Relaxed structures: I-42m NiSi3P4(102) on Pca21 ZrO2(110)

1 cell of NiSi3P4(102) on 2 of ZrO2(110), with [010] along [001]; the film is strained by +0.1% and −1.4% in the plane and +0.7% along its normal. The learned potential PET-MAD placed the film on the substrate, for up to three pairs of terminations. DFT then relaxed up to 6 Å on each side of the interface, with the rest of the substrate held and the rest of the film rigid, and the same atoms of each slab alone.

The interface (13 Ni, 80 O, 52 P, 39 Si and 40 Zr atoms), relaxed in r2SCAN+rVV10:
224
Lattice="5.0854 0 0 0 14.6202 0 0 0 56" pbc="T T F"
O 1.215 3.359 7.333
O 1.215 10.669 7.333
O 3.441 0.464 7.365
O 3.441 7.774 7.365
O 3.852 3.262 7.54
O 3.852 10.572 7.54
Zr 5.019 1.582 7.814
Zr 0.037 4.946 7.781
Zr 5.019 8.892 7.814
Zr 0.037 12.256 7.781
O 0.856 6.869 7.875
O 0.856 14.179 7.875
O 3.312 5.369 8.694
O 3.312 12.679 8.694
Zr 2.553 3.383 9.118
Zr 2.57 7.21 9.13
Zr 2.553 10.693 9.118
Zr 2.57 14.52 9.13
O 1.28 1.692 9.442
O 1.28 9.002 9.442
O 3.845 1.618 9.562
O 0.772 4.556 9.555
O 3.845 8.928 9.562
O 0.772 11.866 9.555
O 1.264 6.861 10.935
O 1.264 14.171 10.935
O 3.262 3.972 10.984
O 3.262 11.282 10.984
O 3.811 6.755 11.099
O 3.811 14.065 11.099
Zr 0.03 1.262 11.25
Zr 0.03 8.573 11.25
Zr 5.068 5.088 11.394
Zr 5.068 12.398 11.394
O 0.712 3.098 11.85
O 0.712 10.408 11.85
O 3.252 1.59 12.301
O 3.252 8.9 12.301
Zr 2.551 6.93 12.813
Zr 2.551 14.24 12.813
Zr 2.551 3.395 12.938
Zr 2.551 10.706 12.938
O 1.272 5.247 13.064
O 1.272 12.557 13.064
O 0.709 0.696 13.159
O 3.814 5.114 13.192
O 0.709 8.007 13.159
O 3.814 12.424 13.192
O 3.252 0.184 14.642
O 1.272 3.077 14.61
O 3.252 7.495 14.642
O 1.272 10.387 14.61
O 3.814 2.944 14.737
O 3.814 10.254 14.737
Zr 0.008 4.796 14.864
Zr 0.008 12.106 14.864
Zr 0.008 1.261 14.989
Zr 0.008 8.571 14.989
O 0.709 6.601 15.501
O 0.709 13.911 15.501
O 3.252 5.098 15.953
O 3.252 12.409 15.953
Zr 2.551 3.129 16.465
Zr 2.551 10.439 16.465
Zr 2.551 6.904 16.59
Zr 2.551 14.214 16.59
O 1.272 1.446 16.716
O 1.272 8.756 16.716
O 3.814 1.312 16.844
O 0.709 4.205 16.812
O 3.814 8.623 16.844
O 0.709 11.515 16.812
O 3.252 3.693 18.294
O 1.272 6.585 18.262
O 3.252 11.003 18.294
O 1.272 13.895 18.262
O 3.814 6.452 18.389
O 3.814 13.762 18.389
Zr 0.008 0.994 18.516
Zr 0.008 8.304 18.516
Zr 0.008 4.769 18.641
Zr 0.008 12.079 18.641
O 0.709 2.799 19.153
O 0.709 10.109 19.153
O 3.276 1.296 19.62
O 3.258 8.607 19.608
Zr 2.546 6.659 20.1
Zr 2.541 13.951 20.112
Zr 2.525 10.403 20.245
Zr 2.537 3.086 20.256
O 1.279 4.992 20.323
O 1.276 12.253 20.352
O 0.78 0.465 20.467
O 3.819 4.789 20.456
O 0.758 7.792 20.509
O 3.82 12.082 20.475
O 3.434 6.952 21.904
O 3.364 14.286 21.901
O 3.834 2.678 21.965
O 1.289 3 22.046
O 3.792 9.957 21.975
Zr 5.071 4.59 22.074
O 1.233 10.166 22.121
Zr 5.022 11.888 22.152
Zr 5.048 0.977 22.309
Zr 5.06 8.268 22.389
O 0.833 6.348 22.824
O 0.776 13.583 22.785
O 3.539 4.729 23.387
O 3.426 12.055 23.416
Zr 2.604 10.168 23.777
O 3.688 1.01 23.883
O 1.215 1.214 23.916
Zr 2.632 2.774 23.855
Zr 2.643 6.463 23.869
O 3.575 8.319 23.89
Zr 2.512 13.993 23.915
O 1.114 8.545 24.391
O 1.17 11.554 24.579
O 1.403 4.41 24.656
Ni 0.76 0.919 25.817
Si 0.33 8.274 25.882
P 4.402 13.804 25.947
P 4.322 2.685 25.994
Si 0.471 4.517 26.031
P 4.292 6.364 25.996
Si 0.408 11.876 26.014
P 4.104 10.101 26.09
P 1.776 0.929 27.668
P 1.704 8.176 27.714
Si 3.094 2.766 27.832
P 1.853 4.673 27.816
Ni 3.016 6.483 27.756
Si 3.113 13.747 27.765
Si 2.883 10.077 27.95
P 1.693 11.97 27.882
P 4.215 6.41 29.542
Si 0.516 0.943 29.608
Si 0.5 4.613 29.62
Si 0.455 8.23 29.626
P 4.337 13.676 29.642
P 4.341 10.164 29.674
Ni 0.474 11.917 29.652
P 4.283 2.787 29.75
P 1.704 11.92 31.403
P 1.795 1.035 31.496
Ni 3.026 2.788 31.479
P 1.793 4.54 31.459
Si 3.028 6.441 31.479
Si 3.018 10.097 31.477
Si 3.029 13.754 31.477
P 1.704 8.275 31.555
P 4.246 2.788 33.241
Si 0.476 0.964 33.315
Si 0.486 4.621 33.315
P 4.338 6.522 33.334
Ni 0.484 8.276 33.317
P 4.335 10.028 33.297
Si 0.485 11.928 33.317
P 4.247 13.762 33.393
P 1.793 0.895 35.135
P 1.704 8.275 35.078
Si 3.028 2.796 35.155
P 1.704 4.63 35.231
Si 3.018 6.452 35.153
Si 3.029 10.109 35.153
P 1.795 12.01 35.171
Ni 3.026 13.763 35.155
P 4.246 13.763 36.916
Si 0.486 0.976 36.991
P 4.338 2.877 37.01
Ni 0.484 4.631 36.993
P 4.335 6.383 36.973
Si 0.485 8.283 36.993
Si 0.476 11.94 36.991
P 4.247 10.117 37.069
Si 3.018 2.807 38.829
P 1.704 4.63 38.754
Si 3.029 6.464 38.829
P 1.795 8.365 38.847
Ni 3.026 10.118 38.831
P 1.793 11.87 38.811
Si 3.028 13.771 38.831
P 1.704 0.985 38.907
P 4.335 2.738 40.649
P 4.246 10.118 40.592
Ni 0.484 0.986 40.669
Si 0.485 4.638 40.669
P 4.247 6.472 40.745
Si 0.476 8.295 40.667
Si 0.486 11.951 40.667
P 4.338 13.853 40.685
P 1.704 0.985 42.43
Si 3.029 2.819 42.505
P 1.795 4.72 42.523
Ni 3.026 6.473 42.507
P 1.793 8.225 42.487
Si 3.028 10.126 42.507
Si 3.018 13.782 42.505
P 1.704 11.96 42.583
Si 0.566 1.054 44.333
P 4.231 6.408 44.28
Si 0.475 8.238 44.338
P 4.338 10.119 44.328
P 4.366 13.813 44.31
P 4.304 2.848 44.382
Si 0.557 4.644 44.376
Ni 0.412 11.971 44.469
P 2.04 11.887 45.93
P 1.849 1.191 46.185
P 1.861 4.478 46.217
Si 3.021 13.863 46.156
Si 3.077 6.455 46.294
P 1.672 8.253 46.251
Si 3.191 9.938 46.282
Ni 3.438 2.798 46.411
Si 0.085 11.997 46.866
Si 5.004 1.237 47.335
Si 4.973 4.415 47.41
Ni 4.998 8.284 47.439
P 4.304 13.805 47.966
P 4.229 6.364 48.148
P 4.427 10.28 48.058
P 4.388 2.775 48.725

The strained slab of I-42m NiSi3P4(102) alone (13 Ni, 52 P and 39 Si atoms), relaxed in r2SCAN+rVV10:
104
Lattice="5.0854 0 0 0 14.6202 0 0 0 38.4" pbc="T T F"
P 4.246 6.4 7.5
P 4.118 2.81 8.008
P 4.34 13.536 8.066
P 4.244 10.008 8.218
Ni 4.86 0.895 8.803
Si 4.915 4.747 8.782
Si 4.951 7.954 8.841
Si 0.06 11.845 9.273
Ni 3.385 6.397 9.758
P 1.604 0.95 9.918
Si 3.027 2.712 9.894
Si 3.164 13.949 9.871
P 1.807 4.723 9.989
P 1.79 8.011 10.017
Si 2.957 9.991 10.03
P 1.988 11.971 10.243
Ni 0.383 11.882 11.719
Si 0.429 0.962 11.848
Si 0.496 4.573 11.824
P 4.235 6.361 11.781
P 4.272 13.703 11.844
P 4.178 2.794 11.911
Si 0.487 8.166 11.868
P 4.309 10.06 11.871
P 1.649 11.887 13.614
P 1.74 1.002 13.707
Ni 2.972 2.755 13.69
P 1.738 4.507 13.671
Si 2.973 6.408 13.69
Si 2.964 10.064 13.688
Si 2.974 13.721 13.688
P 1.65 8.242 13.766
Si 0.421 0.932 15.526
P 4.192 2.755 15.452
Si 0.432 4.588 15.526
P 4.283 6.49 15.545
Ni 0.429 8.243 15.528
P 4.281 9.995 15.508
Si 0.43 11.896 15.528
P 4.192 13.73 15.604
P 1.738 0.862 17.346
P 1.649 8.242 17.29
Si 2.973 2.763 17.366
P 1.65 4.597 17.442
Si 2.964 6.419 17.364
Si 2.974 10.076 17.364
P 1.74 11.977 17.383
Ni 2.972 13.73 17.366
P 4.192 13.73 19.128
Si 0.432 0.943 19.202
P 4.283 2.845 19.221
Ni 0.429 4.598 19.204
P 4.281 6.35 19.184
Si 0.43 8.251 19.204
Si 0.421 11.907 19.202
P 4.192 10.085 19.28
Si 2.964 2.774 21.04
P 1.649 4.597 20.966
Si 2.974 6.431 21.04
Ni 2.972 10.085 21.042
P 1.738 11.838 21.022
Si 2.973 13.738 21.042
P 1.65 0.952 21.118
P 1.74 8.332 21.059
P 4.192 10.085 22.804
Ni 0.429 0.953 22.88
P 4.281 2.705 22.86
Si 0.43 4.606 22.88
Si 0.421 8.262 22.878
Si 0.432 11.919 22.878
P 4.283 13.82 22.897
P 4.192 6.44 22.956
P 1.649 0.952 24.642
Si 2.974 2.786 24.716
P 1.74 4.687 24.735
Ni 2.972 6.441 24.718
P 1.738 8.193 24.698
Si 2.973 10.093 24.718
Si 2.964 13.749 24.716
P 1.65 11.927 24.794
Si 0.511 1.021 26.544
P 4.176 6.375 26.491
Si 0.42 8.206 26.549
P 4.284 10.087 26.539
P 4.311 13.78 26.521
P 4.25 2.816 26.593
Si 0.503 4.612 26.587
Ni 0.357 11.938 26.681
P 1.985 11.855 28.142
P 1.795 1.158 28.396
P 1.806 4.445 28.428
Si 2.966 13.831 28.367
Si 3.023 6.422 28.505
P 1.617 8.221 28.462
Si 3.136 9.905 28.493
Ni 3.384 2.766 28.622
Si 0.03 11.964 29.078
Si 4.949 1.205 29.546
Si 4.918 4.382 29.621
Ni 4.944 8.251 29.65
P 4.249 13.772 30.177
P 4.372 10.247 30.269
P 4.175 6.331 30.359
P 4.333 2.742 30.936

The interface (13 Ni, 80 O, 52 P, 39 Si and 40 Zr atoms), relaxed in r2SCAN+rVV10:
224
Lattice="5.0854 0 0 0 14.6202 0 0 0 56" pbc="T T F"
O 2.822 5.507 6.891
O 2.822 12.817 6.891
Zr 2.353 3.627 7.658
Zr 2.353 10.938 7.658
O 3.853 1.582 7.761
O 1.371 1.667 7.779
Zr 2.623 7.285 7.823
O 3.853 8.893 7.761
O 1.371 8.977 7.779
Zr 2.623 14.595 7.823
O 0.573 4.38 7.922
O 0.573 11.69 7.922
O 1.244 6.842 9.279
O 1.244 14.152 9.279
Zr 0.017 1.344 9.397
O 3.165 4.057 9.362
Zr 0.017 8.654 9.397
O 3.165 11.367 9.362
O 3.82 6.774 9.455
O 3.82 14.084 9.455
Zr 0.008 5.056 9.717
Zr 0.008 12.366 9.717
O 0.665 3.089 10.241
O 0.665 10.399 10.241
O 3.212 1.618 10.606
O 3.212 8.928 10.606
Zr 2.52 6.98 11.194
Zr 2.52 14.29 11.194
Zr 2.534 3.383 11.323
Zr 2.534 10.694 11.323
O 1.275 5.254 11.431
O 1.275 12.564 11.431
O 0.701 0.701 11.501
O 3.812 5.104 11.546
O 0.701 8.011 11.501
O 3.812 12.414 11.546
O 3.252 0.184 12.995
O 1.272 3.077 12.963
O 3.252 7.495 12.995
O 1.272 10.387 12.963
O 3.814 2.944 13.091
O 3.814 10.254 13.091
Zr 0.008 4.796 13.217
Zr 0.008 12.106 13.217
Zr 0.008 1.261 13.342
Zr 0.008 8.571 13.342
O 0.709 6.601 13.854
O 0.709 13.911 13.854
O 3.252 5.098 14.306
O 3.252 12.409 14.306
Zr 2.551 3.129 14.818
Zr 2.551 10.439 14.818
Zr 2.551 6.904 14.943
Zr 2.551 14.214 14.943
O 1.272 1.446 15.07
O 1.272 8.756 15.07
O 3.814 1.312 15.197
O 0.709 4.205 15.165
O 3.814 8.623 15.197
O 0.709 11.515 15.165
O 3.252 3.693 16.648
O 1.272 6.585 16.615
O 3.252 11.003 16.648
O 1.272 13.895 16.615
O 3.814 6.452 16.743
O 3.814 13.762 16.743
Zr 0.008 0.994 16.869
Zr 0.008 8.304 16.869
Zr 0.008 4.769 16.994
Zr 0.008 12.079 16.994
O 0.709 2.799 17.506
O 0.709 10.109 17.506
O 3.252 1.297 17.958
O 3.252 8.607 17.958
Zr 2.551 6.637 18.47
Zr 2.551 13.947 18.47
Zr 2.551 3.102 18.595
Zr 2.551 10.412 18.595
O 1.272 4.954 18.722
O 1.272 12.264 18.722
O 0.709 0.403 18.817
O 3.814 4.821 18.849
O 0.709 7.713 18.817
O 3.814 12.131 18.849
O 1.265 2.836 20.29
O 3.272 7.056 20.305
O 1.269 10.078 20.31
O 3.224 14.473 20.282
O 3.804 2.691 20.435
O 3.815 9.951 20.356
Zr 0.042 4.49 20.516
Zr 0.013 11.812 20.533
Zr 5.033 0.919 20.633
Zr 0.015 8.3 20.636
O 0.732 6.338 21.114
O 0.685 13.615 21.135
O 3.312 12.071 21.602
O 3.59 4.791 21.937
Zr 2.552 2.775 22.178
Zr 2.512 6.586 22.179
Zr 2.582 10.189 22.158
O 1.171 1.218 22.34
O 3.715 8.306 22.305
Zr 2.474 13.842 22.326
O 3.716 0.882 22.435
O 1.195 8.445 22.475
O 1.096 4.25 22.583
O 0.942 11.396 22.573
O 3.782 2.919 23.742
O 3.829 10.264 23.772
O 3.898 13.444 23.798
O 3.719 6.456 23.866
Zr 4.692 4.669 24.005
Zr 4.947 0.792 24.134
Zr 4.793 8.371 24.063
O 1.274 13.829 24.081
Zr 0.013 11.988 24.366
O 0.96 6.53 24.791
O 0.915 2.457 24.938
O 0.951 9.845 25.02
Ni 1.598 13.573 26.029
P 3.14 0.718 26.186
P 3.14 4.478 26.235
Si 1.877 6.3 26.169
Si 1.904 2.589 26.252
P 3.22 8.13 26.321
P 3.046 11.861 26.252
Si 1.889 9.967 26.376
P 0.58 13.589 27.912
Ni 4.379 4.497 28.044
P 0.58 6.21 28.03
Si 4.338 0.81 28.057
P 0.507 2.713 28.057
Si 4.308 11.801 28.078
Si 4.472 8.107 28.195
P 0.603 10 28.223
P 3.183 4.44 29.823
Si 1.819 2.643 29.892
Si 1.855 6.262 29.912
P 3.069 11.722 29.932
Si 1.824 13.617 29.884
P 3.155 0.832 30.001
P 3.057 8.193 29.953
Ni 1.859 9.959 29.951
P 0.529 2.577 31.739
P 0.618 9.957 31.682
Ni 4.38 0.825 31.759
Si 4.379 4.478 31.759
P 0.617 6.312 31.835
Si 4.388 8.134 31.757
Si 4.378 11.791 31.757
P 0.526 13.692 31.776
P 3.16 0.824 33.52
Si 1.835 2.658 33.595
P 3.069 4.559 33.614
Ni 1.837 6.313 33.597
P 3.071 8.065 33.577
Si 1.836 9.965 33.597
Si 1.846 13.621 33.595
P 3.16 11.799 33.673
Si 4.379 0.833 35.435
Si 4.388 4.489 35.433
P 0.618 6.312 35.358
Si 4.378 8.146 35.433
Ni 4.38 11.8 35.435
P 0.529 13.552 35.415
P 0.617 2.667 35.511
P 0.526 10.047 35.451
P 3.16 11.8 37.196
P 3.069 0.914 37.289
Ni 1.837 2.667 37.273
P 3.071 4.42 37.253
Si 1.836 6.32 37.273
P 3.16 8.154 37.349
Si 1.846 9.976 37.271
Si 1.835 13.633 37.271
P 0.618 2.667 39.034
Si 4.388 0.844 39.109
Si 4.378 4.501 39.109
P 0.526 6.402 39.127
Ni 4.38 8.155 39.111
P 0.529 9.907 39.091
Si 4.379 11.808 39.111
P 0.617 13.642 39.187
P 3.071 0.775 40.929
Si 1.836 2.675 40.949
Si 1.846 6.331 40.947
P 3.16 8.155 40.872
Si 1.835 9.988 40.947
Ni 1.837 13.643 40.949
P 3.16 4.509 41.025
P 3.069 11.889 40.965
P 0.618 13.642 42.71
Si 4.378 0.856 42.785
P 0.526 2.757 42.803
Ni 4.38 4.51 42.787
P 0.529 6.262 42.767
Si 4.379 8.163 42.786
Si 4.388 11.819 42.784
P 0.617 9.997 42.863
P 3.176 4.445 44.56
Si 1.846 6.275 44.618
P 3.068 8.156 44.608
P 3.041 11.85 44.589
Si 1.756 13.711 44.613
P 3.103 0.885 44.662
Si 1.764 2.681 44.656
Ni 1.909 10.008 44.749
P 0.281 9.924 46.21
Si 4.386 11.9 46.436
P 0.461 2.515 46.496
P 0.649 6.29 46.531
P 0.472 13.848 46.465
Si 4.329 4.492 46.574
Si 4.216 7.975 46.561
Ni 3.969 0.835 46.691
Si 2.236 10.034 47.146
Si 2.403 13.894 47.615
Si 2.434 2.452 47.69
Ni 2.408 6.321 47.719
P 3.103 11.842 48.246
P 2.98 8.317 48.338
P 3.177 4.401 48.428
P 3.019 0.812 49.005
